Relaxed structures: Ima2 Ca2Ga2O5(010) on P3221 SiO2(10-10)

1 cell of Ca2Ga2O5(010) on 3 of SiO2(10-10), with [001] along [0001]; the film is strained by +0.7% and +0.3% in the plane and −0.2% along its normal. The learned potential PET-MAD placed the film on the substrate, for up to three pairs of terminations. DFT then relaxed up to 6 Å on each side of the interface, with the rest of the substrate held and the rest of the film rigid, and the same atoms of each slab alone.

The strained slab of Ima2 Ca2Ga2O5(010) alone (28 Ca, 28 Ga and 70 O atoms), relaxed in r2SCAN+rVV10:
126
Lattice="0 5.3827 0 -14.622 0 0 0 0 32" pbc="T T F"
O -4.571 5.315 6.634
O -12.008 5.177 6.652
O -1.02 0.35 7.011
O -9.816 3.282 7.258
O -6.605 3.326 7.259
Ga -1.089 4.028 7.447
Ca -10.336 0.998 7.514
Ca -6.207 1.04 7.558
Ca -13.651 1.013 7.706
Ca -2.979 1.058 7.739
Ga -11.619 3.798 7.739
Ga -4.757 3.856 7.718
O -2.723 3.379 7.873
O -14.219 3.258 8.015
Ga -8.214 3.786 7.979
O -8.279 0.282 8.32
O -11.819 2.216 8.802
O -4.801 2.233 8.972
O -11.567 4.853 9.287
O -4.916 4.88 9.275
O -8.244 3.022 9.701
O -13.969 0.694 10.031
O -2.536 0.712 10.025
Ga -8.269 1.149 10.025
Ca -13.504 3.639 10.201
Ca -3.083 3.663 10.275
Ga -4.601 0.92 10.447
Ga -11.953 0.886 10.453
Ca -10.302 3.545 10.64
Ca -6.215 3.611 10.627
O -9.882 0.936 10.827
Ga -0.947 1.148 10.814
O -6.705 0.798 10.859
O -0.963 3.029 11.122
O -12.147 2.319 11.709
O -4.403 2.3 11.764
O -12.127 5.012 11.936
O -4.392 5.001 11.918
O -0.961 0.357 12.533
O -6.671 3.441 12.831
O -9.861 3.459 12.826
Ga -0.955 3.864 12.832
Ca -10.356 0.992 13.076
Ca -6.181 0.975 13.075
Ga -11.923 3.611 13.219
Ga -4.614 3.61 13.22
Ca -13.492 0.978 13.364
Ca -3.046 0.992 13.363
O -13.983 3.439 13.607
O -2.55 3.457 13.612
Ga -8.266 3.863 13.608
O -8.272 0.356 13.907
O -11.72 2.269 14.629
O -4.825 2.275 14.632
O -11.722 4.961 14.587
O -4.825 4.967 14.583
O -8.272 3.048 15.311
O -13.982 0.75 15.61
O -2.551 0.767 15.604
Ga -8.266 1.172 15.61
Ca -13.492 3.666 15.853
Ca -3.045 3.683 15.855
Ga -11.925 0.919 15.999
Ga -4.612 0.92 15.997
Ca -10.357 3.684 16.141
Ca -6.181 3.669 16.142
O -6.672 0.747 16.385
O -9.861 0.766 16.39
Ga -0.955 1.171 16.386
O -0.961 3.048 16.685
O -12.136 2.275 17.362
O -4.411 2.269 17.365
O -12.136 4.966 17.411
O -4.409 4.961 17.407
O -0.961 0.357 18.09
O -6.671 3.441 18.388
O -9.861 3.459 18.383
Ga -0.955 3.864 18.389
Ca -10.356 0.992 18.633
Ca -6.181 0.975 18.632
Ga -11.923 3.611 18.776
Ga -4.614 3.61 18.777
Ca -13.492 0.978 18.92
Ca -3.046 0.992 18.92
O -13.983 3.439 19.163
O -2.55 3.457 19.169
Ga -8.266 3.863 19.164
O -8.272 0.356 19.463
O -11.722 4.961 20.144
O -4.825 4.967 20.14
O -11.72 2.269 20.186
O -4.825 2.275 20.189
O -8.273 3.04 20.881
O -13.995 0.858 21.152
O -2.549 0.866 21.15
Ga -8.271 1.157 21.183
Ca -13.533 3.604 21.37
Ca -3.008 3.607 21.372
Ga -11.914 0.917 21.55
Ga -4.629 0.919 21.549
Ca -10.381 3.656 21.757
Ca -6.163 3.656 21.759
O -9.87 0.727 21.964
O -6.669 0.729 21.961
Ga -0.96 1.156 21.971
O -0.96 3.029 22.291
O -4.281 4.903 22.75
O -12.261 4.902 22.75
O -12.085 2.253 23.066
O -4.458 2.255 23.072
O -0.962 0.281 23.679
Ga -0.958 3.783 24.022
O -9.861 3.337 24.063
O -6.692 3.332 24.059
Ca -10.257 1.034 24.272
Ca -6.286 1.031 24.267
Ga -12.133 3.826 24.274
Ga -4.401 3.825 24.274
Ca -13.511 1.016 24.438
Ca -3.031 1.016 24.442
Ga -8.275 4.029 24.547
O -13.97 3.293 24.743
O -2.566 3.292 24.745
O -8.271 0.364 24.957
O -11.864 5.246 25.376
O -4.678 5.242 25.377

The interface (28 Ca, 28 Ga, 160 O and 45 Si atoms), relaxed in r2SCAN+rVV10:
261
Lattice="0 5.3827 0 -14.622 0 0 0 0 53.76" pbc="T T F"
O -10.149 4.505 6.536
O -5.275 4.505 6.536
O -0.401 4.505 6.536
Si -9.779 3.753 7.787
Si -4.905 3.753 7.787
Si -0.031 3.753 7.787
O -10.487 2.419 8.329
O -5.613 2.419 8.329
O -0.739 2.419 8.329
O -13.547 4.196 8.883
O -8.673 4.196 8.883
O -3.799 4.196 8.883
O -12.494 1.178 9.473
O -7.62 1.178 9.473
O -2.746 1.178 9.473
Si -11.027 1.794 9.719
Si -6.153 1.794 9.719
Si -1.279 1.794 9.719
Si -13.462 5.38 9.994
Si -8.588 5.38 9.994
Si -3.714 5.38 9.994
O -10.067 0.599 10.225
O -5.193 0.599 10.225
O -0.319 0.599 10.225
O -11.06 2.972 10.821
O -6.186 2.972 10.821
O -1.312 2.972 10.821
O -12.926 4.76 11.378
O -8.052 4.76 11.378
O -3.178 4.76 11.378
Si -12.003 3.579 11.981
Si -7.129 3.579 11.981
Si -2.255 3.579 11.981
O -12.946 2.396 12.545
O -8.072 2.396 12.545
O -3.198 2.396 12.545
O -11.078 4.193 13.146
O -6.204 4.193 13.146
O -1.33 4.193 13.146
O -10.093 1.19 13.714
O -5.219 1.19 13.714
O -0.345 1.19 13.714
Si -13.49 1.794 13.94
Si -8.616 1.794 13.94
Si -3.742 1.794 13.94
Si -11.053 0 14.24
Si -6.179 0 14.24
Si -1.305 0 14.24
O -12.53 0.604 14.466
O -7.656 0.604 14.466
O -2.782 0.604 14.466
O -13.515 2.984 15.034
O -8.641 2.984 15.034
O -3.767 2.984 15.034
O -10.51 4.779 15.632
O -5.636 4.779 15.632
O -0.762 4.779 15.632
Si -14.449 3.588 16.201
Si -9.575 3.588 16.201
Si -4.701 3.588 16.201
O -10.51 2.398 16.769
O -5.636 2.398 16.769
O -0.762 2.398 16.769
O -13.515 4.193 17.367
O -8.641 4.193 17.367
O -3.767 4.193 17.367
O -12.53 1.19 17.935
O -7.656 1.19 17.935
O -2.782 1.19 17.935
Si -11.053 1.794 18.161
Si -6.179 1.794 18.161
Si -1.305 1.794 18.161
Si -13.49 0 18.461
Si -8.616 0 18.461
Si -3.742 0 18.461
O -10.093 0.604 18.687
O -5.219 0.604 18.687
O -0.345 0.604 18.687
O -11.078 2.984 19.256
O -6.204 2.984 19.256
O -1.33 2.984 19.256
O -12.947 4.779 19.854
O -8.073 4.779 19.854
O -3.199 4.779 19.854
Si -12.012 3.588 20.422
Si -7.138 3.588 20.422
Si -2.264 3.588 20.422
O -12.947 2.398 20.99
O -8.073 2.398 20.99
O -3.199 2.398 20.99
O -11.078 4.193 21.588
O -6.204 4.193 21.588
O -1.33 4.193 21.588
O -10.093 1.19 22.156
O -5.219 1.19 22.156
O -0.345 1.19 22.156
Si -13.49 1.794 22.382
Si -8.616 1.794 22.382
Si -3.742 1.794 22.382
Si -6.161 0.008 22.664
Si -1.309 0.01 22.664
Si -11.04 5.368 22.701
O -12.514 0.611 22.928
O -7.648 0.594 22.895
O -2.788 0.593 22.879
O -8.699 2.914 23.54
O -13.487 3.006 23.451
O -3.849 2.861 23.608
O -0.747 4.803 24.032
O -5.44 4.875 23.993
O -10.484 4.728 24.096
Si -14.487 3.584 24.583
Si -9.643 3.486 24.715
Si -4.739 3.634 24.715
O -0.838 2.385 25.035
O -10.608 2.343 25.372
O -5.994 2.852 25.399
O -6.926 0.509 25.848
O -13.591 4.183 25.781
O -8.678 3.898 25.947
O -3.832 4.07 25.989
O -4.338 1.2 26.28
O -1.854 0.376 26.422
Si -5.891 1.601 26.409
Si -1.006 1.765 26.535
O -11.693 0.308 26.712
Si -7.997 5.108 26.746
Si -3.362 0.011 26.78
Si -10.606 1.503 26.763
O -14.081 1.294 26.906
Si -13.252 5.281 26.895
O -9.178 0.786 27.076
O -1.648 2.795 27.53
O -6.218 1.877 27.999
O -10.799 2.392 28.117
O -7.217 4.651 28.103
O -13.538 4.623 28.354
O -3.671 5.269 28.401
Ca -5.075 3.535 29.125
O -1.056 0.582 29.257
Ca -0.891 3.591 29.345
Ga -6.865 0.772 29.439
Ga -10.329 1.304 29.62
Ga -13.861 0.653 29.69
Ga -2.747 0.918 29.671
Ca -12.124 3.568 29.84
Ca -8.318 3.592 29.849
O -8.701 0.55 29.919
O -11.865 0.46 30.015
O -3.142 2.681 30.085
O -13.924 2.276 30.607
O -6.518 2.208 30.686
O -10.182 2.762 30.711
O -6.152 4.902 30.665
O -14.179 4.881 31.106
O -3.014 0.073 31.349
Ga -3.003 3.609 31.728
O -8.386 3.81 32.096
Ca -8.155 0.781 32.229
Ga -6.513 3.5 32.231
O -12.019 3.659 32.193
Ca -12.352 0.663 32.288
Ca -4.988 0.862 32.347
Ga -13.914 3.449 32.282
Ca -0.951 0.816 32.392
O -1.414 3.19 32.516
Ga -10.21 3.662 32.508
O -4.565 3.235 32.577
O -10.225 0.241 32.923
O -13.769 2.063 33.572
O -6.794 2.15 33.624
O -6.6 4.885 33.577
O -13.847 4.769 33.721
O -10.237 2.923 34.303
O -4.527 0.624 34.601
O -1.337 0.642 34.596
Ga -10.243 1.047 34.602
Ca -5.017 3.541 34.845
Ca -0.842 3.558 34.846
Ga -13.897 0.794 34.989
Ga -6.584 0.793 34.99
Ca -12.328 3.544 35.133
Ca -8.153 3.558 35.133
O -11.837 0.622 35.377
O -8.648 0.64 35.382
Ga -2.932 1.046 35.377
O -2.926 2.922 35.677
O -14.099 2.144 36.357
O -6.373 2.15 36.353
O -14.101 4.835 36.399
O -6.373 4.841 36.402
O -2.926 0.231 37.081
O -11.838 3.315 37.379
O -8.648 3.333 37.374
Ga -2.932 3.738 37.38
Ca -12.328 0.849 37.623
Ca -8.153 0.867 37.624
Ga -13.895 3.485 37.769
Ga -6.586 3.486 37.767
Ca -5.017 0.852 37.912
Ca -0.842 0.867 37.911
O -4.526 3.313 38.155
O -1.337 3.332 38.16
Ga -10.243 3.737 38.156
O -10.237 0.231 38.455
O -13.684 4.841 39.132
O -6.788 4.835 39.135
O -13.684 2.15 39.181
O -6.79 2.144 39.177
O -10.237 2.923 39.859
O -4.527 0.624 40.158
O -1.337 0.642 40.153
Ga -10.243 1.047 40.158
Ca -5.017 3.541 40.401
Ca -0.842 3.558 40.403
Ga -13.897 0.794 40.545
Ga -6.584 0.793 40.547
Ca -12.328 3.544 40.69
Ca -8.153 3.558 40.689
O -11.837 0.622 40.933
O -8.648 0.64 40.938
Ga -2.932 1.046 40.934
O -2.926 2.922 41.233
O -14.099 2.144 41.913
O -6.373 2.15 41.91
O -14.101 4.835 41.955
O -6.373 4.841 41.959
O -2.905 0.22 42.635
O -11.766 3.446 42.884
O -8.613 3.217 42.979
Ga -2.935 3.729 42.953
Ca -12.287 0.762 43.148
Ca -8.17 0.871 43.136
Ga -13.88 3.495 43.324
Ga -6.538 3.49 43.302
Ca -0.774 0.848 43.517
Ca -4.974 0.848 43.584
O -4.567 3.301 43.697
Ga -10.197 3.742 43.737
O -1.371 3.272 43.776
O -10.191 0.237 44.079
O -13.527 2.096 44.513
O -6.945 4.831 44.542
O -13.712 4.835 44.711
O -6.59 2.097 45.127
O -10.283 2.967 45.455
O -4.043 0.334 45.578
Ga -10.336 1.086 45.764
O -1.054 0.616 45.97
Ca -4.841 3.665 46.045
Ga -6.948 0.534 46.094
Ga -13.747 1.158 46.104
Ca -0.941 3.696 46.053
Ca -12.331 3.721 46.164
Ga -2.725 1.226 46.326
Ca -8.145 3.318 46.351
O -11.926 0.58 46.507
O -8.725 0.954 46.603
O -2.898 2.899 46.821
O -13.944 2.64 47.158
O -6.521 4.593 47.224

The strained slab of Ima2 Ca2Ga2O5(010) alone (28 Ca, 28 Ga and 70 O atoms), relaxed in r2SCAN+rVV10:
126
Lattice="0 5.3827 0 -14.622 0 0 0 0 32" pbc="T T F"
O -6.638 2.613 6.635
O -13.831 4.594 6.558
O -10.196 2.903 6.952
O -1.407 0.932 7.192
O -4.618 0.586 7.275
Ca -0.835 3.32 7.399
Ga -10.043 1.23 7.452
Ca -5.013 3.708 7.574
Ga -14.24 0.54 7.684
Ga -6.447 1.136 7.696
Ca -12.145 3.655 7.717
Ca -8.25 3.688 7.726
O -8.382 0.613 7.822
Ga -3.024 1.082 8.002
O -11.387 0.354 8.167
O -2.973 2.967 8.308
O -13.888 2.129 8.597
O -6.403 4.826 9.025
O -6.234 2.082 9.284
O -14.216 4.878 9.264
O -2.889 0.242 9.691
O -8.679 3.266 10
Ga -2.892 3.747 10.021
O -11.872 3.318 10.066
Ca -12.285 0.849 10.178
Ca -8.089 0.86 10.275
Ga -6.573 3.5 10.447
Ga -13.839 3.502 10.47
Ca -4.971 0.76 10.622
Ca -0.872 0.878 10.634
O -1.307 3.23 10.774
Ga -10.244 3.731 10.817
O -4.464 3.453 10.873
O -10.215 0.221 11.127
O -13.693 2.081 11.752
O -6.806 4.861 11.782
O -6.788 2.184 11.908
O -13.694 4.783 11.889
O -10.232 2.919 12.53
O -4.522 0.62 12.828
O -1.332 0.638 12.823
Ga -10.238 1.043 12.829
Ca -5.012 3.537 13.072
Ca -0.837 3.554 13.073
Ga -13.892 0.79 13.216
Ga -6.579 0.789 13.217
Ca -12.323 3.54 13.36
Ca -8.147 3.554 13.36
O -11.832 0.618 13.603
O -8.643 0.636 13.609
Ga -2.927 1.042 13.604
O -2.921 2.918 13.903
O -14.093 2.14 14.584
O -6.368 2.146 14.58
O -14.096 4.831 14.626
O -6.368 4.837 14.629
O -2.921 0.227 15.308
O -11.833 3.311 15.606
O -8.643 3.329 15.601
Ga -2.927 3.734 15.607
Ca -12.323 0.845 15.85
Ca -8.148 0.863 15.851
Ga -13.89 3.481 15.995
Ga -6.581 3.482 15.994
Ca -5.012 0.848 16.139
Ca -0.836 0.863 16.138
O -4.521 3.309 16.382
O -1.332 3.328 16.387
Ga -10.238 3.733 16.383
O -10.232 0.227 16.682
O -13.679 2.146 17.407
O -6.785 2.14 17.404
O -13.679 4.837 17.358
O -6.782 4.831 17.362
O -10.232 2.919 18.086
O -4.522 0.62 18.385
O -1.332 0.638 18.38
Ga -10.238 1.043 18.385
Ca -5.012 3.537 18.628
Ca -0.837 3.554 18.63
Ga -13.892 0.79 18.772
Ga -6.579 0.789 18.774
Ca -12.323 3.54 18.917
Ca -8.147 3.554 18.916
O -11.832 0.618 19.16
O -8.643 0.636 19.165
Ga -2.927 1.042 19.161
O -2.921 2.918 19.46
O -14.093 2.14 20.14
O -6.368 2.146 20.137
O -14.096 4.831 20.182
O -6.368 4.837 20.186
O -2.9 0.215 20.862
O -11.76 3.442 21.111
O -8.608 3.213 21.206
Ga -2.93 3.725 21.18
Ca -12.282 0.758 21.375
Ca -8.165 0.867 21.363
Ga -6.533 3.486 21.529
Ga -13.875 3.491 21.551
Ca -0.768 0.844 21.744
Ca -4.969 0.843 21.811
O -4.562 3.297 21.924
O -1.366 3.268 22.003
Ga -10.192 3.738 21.964
O -10.185 0.233 22.306
O -13.522 2.092 22.74
O -6.94 4.827 22.769
O -13.707 4.831 22.938
O -6.584 2.093 23.354
O -10.278 2.963 23.682
O -4.037 0.33 23.805
Ga -10.33 1.082 23.991
O -1.048 0.612 24.197
Ga -6.943 0.53 24.321
Ga -13.742 1.154 24.331
Ca -4.836 3.661 24.272
Ca -0.936 3.692 24.28
Ca -12.326 3.717 24.391
Ga -2.72 1.222 24.553
Ca -8.14 3.314 24.578
O -11.921 0.576 24.733
O -8.72 0.95 24.83
O -2.893 2.895 25.047
O -13.939 2.636 25.385
O -6.515 4.589 25.451

The interface (28 Ca, 28 Ga, 160 O and 45 Si atoms), relaxed in r2SCAN+rVV10:
261
Lattice="0 5.3827 0 -14.622 0 0 0 0 53.76" pbc="T T F"
O -10.149 4.505 6.59
O -5.275 4.505 6.59
O -0.401 4.505 6.59
Si -9.779 3.753 7.841
Si -4.905 3.753 7.841
Si -0.031 3.753 7.841
O -10.487 2.419 8.383
O -5.613 2.419 8.383
O -0.739 2.419 8.383
O -13.547 4.196 8.937
O -8.673 4.196 8.937
O -3.799 4.196 8.937
O -12.494 1.178 9.527
O -7.62 1.178 9.527
O -2.746 1.178 9.527
Si -11.027 1.794 9.772
Si -6.153 1.794 9.772
Si -1.279 1.794 9.772
Si -13.462 5.38 10.048
Si -8.588 5.38 10.048
Si -3.714 5.38 10.048
O -10.067 0.599 10.279
O -5.193 0.599 10.279
O -0.319 0.599 10.279
O -11.06 2.972 10.875
O -6.186 2.972 10.875
O -1.312 2.972 10.875
O -12.926 4.76 11.432
O -8.052 4.76 11.432
O -3.178 4.76 11.432
Si -12.003 3.579 12.035
Si -7.129 3.579 12.035
Si -2.255 3.579 12.035
O -12.946 2.396 12.599
O -8.072 2.396 12.599
O -3.198 2.396 12.599
O -11.078 4.193 13.2
O -6.204 4.193 13.2
O -1.33 4.193 13.2
O -10.093 1.19 13.768
O -5.219 1.19 13.768
O -0.345 1.19 13.768
Si -13.49 1.794 13.994
Si -8.616 1.794 13.994
Si -3.742 1.794 13.994
Si -11.053 0 14.294
Si -6.179 0 14.294
Si -1.305 0 14.294
O -12.53 0.604 14.52
O -7.656 0.604 14.52
O -2.782 0.604 14.52
O -13.515 2.984 15.088
O -8.641 2.984 15.088
O -3.767 2.984 15.088
O -10.51 4.779 15.686
O -5.636 4.779 15.686
O -0.762 4.779 15.686
Si -14.449 3.588 16.255
Si -9.575 3.588 16.255
Si -4.701 3.588 16.255
O -10.51 2.398 16.823
O -5.636 2.398 16.823
O -0.762 2.398 16.823
O -13.515 4.193 17.421
O -8.641 4.193 17.421
O -3.767 4.193 17.421
O -12.53 1.19 17.989
O -7.656 1.19 17.989
O -2.782 1.19 17.989
Si -11.053 1.794 18.215
Si -6.179 1.794 18.215
Si -1.305 1.794 18.215
Si -13.49 0 18.515
Si -8.616 0 18.515
Si -3.742 0 18.515
O -10.093 0.604 18.741
O -5.219 0.604 18.741
O -0.345 0.604 18.741
O -11.078 2.984 19.309
O -6.204 2.984 19.309
O -1.33 2.984 19.309
O -12.947 4.779 19.907
O -8.073 4.779 19.907
O -3.199 4.779 19.907
Si -12.012 3.588 20.476
Si -7.138 3.588 20.476
Si -2.264 3.588 20.476
O -12.947 2.398 21.044
O -8.073 2.398 21.044
O -3.199 2.398 21.044
O -11.078 4.193 21.642
O -6.204 4.193 21.642
O -1.33 4.193 21.642
O -10.093 1.19 22.21
O -5.219 1.19 22.21
O -0.345 1.19 22.21
Si -13.49 1.794 22.436
Si -8.616 1.794 22.436
Si -3.742 1.794 22.436
Si -6.167 0.011 22.721
Si -1.305 0.014 22.714
Si -11.034 5.367 22.747
O -7.656 0.58 22.928
O -2.784 0.598 22.939
O -12.509 0.61 22.971
O -8.636 2.906 23.602
O -13.552 2.952 23.553
O -3.88 2.88 23.66
O -10.437 4.689 24.084
O -0.703 4.823 24.075
O -5.468 4.923 24.092
Si -14.619 3.499 24.633
Si -9.611 3.476 24.756
Si -4.789 3.635 24.769
O -1.117 2.407 25.021
O -10.528 2.287 25.372
O -6.076 2.871 25.369
O -7.384 0.881 25.95
O -13.832 3.866 25.983
O -8.737 4.003 26.009
O -11.804 0.13 26.118
O -2.062 0.297 26.226
O -3.962 3.97 26.153
O -4.622 1.062 26.33
Si -1.118 1.599 26.439
Si -6.098 1.704 26.467
O -14.222 1.048 26.604
Si -10.981 1.415 26.661
Si -13.249 5.157 26.736
Si -3.51 0.006 26.802
Si -8.204 5.234 26.872
O -9.566 0.702 27.394
O -1.675 2.418 27.69
O -11.78 2.07 27.851
O -7.162 4.834 28.04
O -6.21 2.058 28.081
O -13.132 4.714 28.288
O -3.514 5.377 28.453
Ca -4.476 3.336 29.124
O -9.636 3.022 29.231
Ca -0.398 3.5 29.189
O -0.568 0.412 29.332
Ga -9.831 1.243 29.293
Ga -6.486 0.688 29.463
Ga -2.247 0.939 29.547
Ga -13.273 0.668 29.63
Ca -11.664 3.555 29.614
Ca -7.66 3.389 29.714
O -11.282 0.465 30.027
O -8.248 0.701 30.094
O -2.568 2.68 30.135
O -13.534 2.259 30.569
O -5.746 4.7 30.553
O -5.818 2.01 30.75
O -13.482 4.886 31.104
O -2.517 0.078 31.29
Ga -2.449 3.634 31.739
O -11.298 3.157 31.921
O -8.005 3.281 31.954
Ca -11.778 0.744 32.207
Ca -7.639 0.84 32.24
Ga -13.319 3.399 32.209
Ga -5.99 3.405 32.171
Ca -4.448 0.78 32.291
Ca -0.417 0.784 32.271
O -0.856 3.228 32.531
O -4.033 3.257 32.571
Ga -9.683 3.637 32.571
O -9.69 0.113 32.91
O -13.241 2.001 33.54
O -6.199 4.803 33.479
O -6.213 2.093 33.643
O -13.127 4.664 33.68
O -9.693 2.821 34.276
O -3.971 0.541 34.569
O -0.781 0.523 34.574
Ga -9.687 0.945 34.574
Ca -0.291 3.439 34.817
Ca -4.466 3.456 34.819
Ga -13.346 0.692 34.963
Ga -6.033 0.693 34.962
Ca -7.602 3.442 35.106
Ca -11.777 3.457 35.105
O -8.093 0.52 35.349
O -11.281 0.539 35.354
Ga -2.375 0.945 35.35
O -2.382 2.821 35.649
O -13.557 2.048 36.326
O -5.831 2.043 36.33
O -13.557 4.739 36.375
O -5.829 4.734 36.371
O -2.382 0.13 37.054
O -11.282 3.232 37.347
O -8.092 3.214 37.352
Ga -2.376 3.637 37.353
Ca -7.602 0.748 37.596
Ca -11.777 0.765 37.597
Ga -13.344 3.384 37.74
Ga -6.035 3.384 37.741
Ca -4.466 0.765 37.884
Ca -0.291 0.751 37.884
O -3.97 3.23 38.133
O -0.782 3.212 38.127
Ga -9.686 3.636 38.128
O -9.693 0.129 38.428
O -13.14 2.042 39.15
O -13.142 4.734 39.108
O -6.246 4.74 39.104
O -6.246 2.048 39.153
O -9.693 2.821 39.832
O -3.971 0.541 40.125
O -0.781 0.523 40.13
Ga -9.687 0.945 40.131
Ca -0.291 3.439 40.374
Ca -4.466 3.456 40.375
Ga -13.346 0.692 40.519
Ga -6.033 0.693 40.518
Ca -7.602 3.442 40.663
Ca -11.777 3.457 40.662
O -11.281 0.539 40.911
O -8.093 0.52 40.906
Ga -2.375 0.945 40.907
O -2.382 2.821 41.206
O -13.557 2.048 41.883
O -5.831 2.043 41.886
O -13.557 4.739 41.931
O -5.829 4.734 41.928
O -2.382 0.145 42.611
O -11.262 3.157 42.898
O -8.123 3.154 42.899
Ga -2.379 3.652 42.907
Ca -11.738 0.804 43.111
Ca -7.647 0.798 43.108
Ga -13.359 3.383 43.3
Ga -6.026 3.38 43.303
Ca -4.489 0.748 43.456
Ca -0.275 0.749 43.46
O -3.989 3.247 43.671
O -0.768 3.246 43.669
Ga -9.693 3.679 43.689
O -9.693 0.178 44.002
O -12.948 4.769 44.486
O -6.433 4.771 44.483
O -13.27 2.076 44.932
O -6.12 2.081 44.925
O -9.694 2.98 45.415
O -3.936 0.419 45.641
O -0.853 0.405 45.631
Ga -9.688 1.066 45.684
Ga -13.124 0.491 46.005
Ga -6.248 0.492 46.003
Ca -4.33 3.56 45.998
Ca -0.433 3.561 45.998
Ga -2.388 1.111 46.172
Ca -11.791 3.32 46.285
Ca -7.591 3.321 46.281
O -11.3 0.91 46.491
O -8.077 0.91 46.49
O -2.382 2.776 46.758
O -13.417 4.524 47.175
O -5.968 4.519 47.173

The strained slab of Ima2 Ca2Ga2O5(010) alone (28 Ca, 28 Ga and 70 O atoms), relaxed in r2SCAN+rVV10:
126
Lattice="0 5.3827 0 -14.622 0 0 0 0 32" pbc="T T F"
O -13.268 4.557 6.58
O -6.09 4.557 6.579
O -9.678 2.809 6.999
O -3.989 0.93 7.27
O -0.747 0.93 7.271
Ca -0.264 3.35 7.44
Ca -4.471 3.35 7.438
Ga -9.678 1.143 7.573
Ga -13.535 0.53 7.745
Ga -5.823 0.53 7.744
Ca -11.625 3.583 7.747
Ca -7.732 3.583 7.748
Ga -2.368 1.097 8.046
O -11.227 0.448 8.095
O -8.129 0.449 8.095
O -2.368 3.017 8.307
O -13.4 2.143 8.769
O -5.956 2.144 8.77
O -13.685 4.845 9.296
O -5.673 4.846 9.295
O -2.368 0.217 9.73
Ga -2.368 3.719 10.03
O -11.287 3.273 10.069
O -8.07 3.275 10.07
Ca -11.785 0.767 10.287
Ca -7.572 0.764 10.286
Ga -13.314 3.416 10.441
Ga -6.042 3.417 10.441
Ca -4.4 0.842 10.629
Ca -0.336 0.838 10.632
O -3.938 3.196 10.818
O -0.799 3.193 10.818
Ga -9.679 3.672 10.834
O -9.679 0.166 11.123
O -13.154 2.03 11.781
O -6.207 2.03 11.781
O -13.115 4.712 11.884
O -6.237 4.71 11.884
O -9.682 2.837 12.528
O -0.77 0.538 12.826
O -3.96 0.556 12.821
Ga -9.675 0.961 12.827
Ca -4.455 3.472 13.071
Ca -0.28 3.455 13.07
Ga -13.335 0.707 13.215
Ga -6.021 0.708 13.214
Ca -11.766 3.472 13.358
Ca -7.591 3.458 13.358
O -8.082 0.536 13.601
O -11.27 0.554 13.607
Ga -2.364 0.96 13.602
O -2.371 2.836 13.902
O -13.546 2.064 14.578
O -5.82 2.058 14.582
O -5.818 4.749 14.624
O -13.546 4.755 14.627
O -2.371 0.145 15.306
O -11.271 3.247 15.599
O -8.081 3.229 15.604
Ga -2.364 3.652 15.605
Ca -11.766 0.78 15.849
Ca -7.591 0.763 15.848
Ga -13.333 3.4 15.992
Ga -6.024 3.399 15.993
Ca -4.455 0.781 16.136
Ca -0.28 0.766 16.137
O -3.959 3.246 16.385
O -0.771 3.227 16.38
Ga -9.675 3.651 16.381
O -9.682 0.145 16.68
O -13.129 2.058 17.402
O -6.234 2.063 17.405
O -13.131 4.749 17.36
O -6.235 4.755 17.357
O -9.682 2.837 18.084
O -0.77 0.538 18.383
O -3.96 0.556 18.378
Ga -9.675 0.961 18.383
Ca -4.455 3.472 18.628
Ca -0.28 3.455 18.626
Ga -13.335 0.707 18.772
Ga -6.021 0.708 18.77
Ca -11.766 3.472 18.914
Ca -7.591 3.458 18.915
O -8.082 0.536 19.158
O -11.27 0.554 19.163
Ga -2.364 0.96 19.159
O -2.371 2.836 19.458
O -13.546 2.064 20.135
O -5.82 2.058 20.138
O -5.818 4.749 20.18
O -13.546 4.755 20.184
O -2.371 0.16 20.863
O -11.251 3.172 21.15
O -8.112 3.169 21.151
Ga -2.368 3.667 21.16
Ca -11.727 0.819 21.363
Ca -7.636 0.814 21.36
Ga -13.348 3.398 21.553
Ga -6.015 3.395 21.555
Ca -4.478 0.763 21.709
Ca -0.264 0.764 21.712
O -3.978 3.262 21.924
O -0.756 3.261 21.922
Ga -9.681 3.695 21.942
O -9.682 0.194 22.254
O -12.937 4.784 22.739
O -6.422 4.787 22.735
O -13.259 2.092 23.184
O -6.109 2.096 23.177
O -9.683 2.996 23.667
O -3.924 0.434 23.893
O -0.841 0.42 23.884
Ga -9.677 1.081 23.936
Ca -4.319 3.575 24.25
Ga -13.113 0.507 24.257
Ga -6.236 0.507 24.256
Ca -0.422 3.576 24.251
Ga -2.377 1.126 24.424
Ca -11.78 3.335 24.537
Ca -7.58 3.336 24.534
O -11.288 0.925 24.744
O -8.066 0.925 24.743
O -2.37 2.791 25.01
O -13.405 4.539 25.427
O -5.957 4.535 25.425
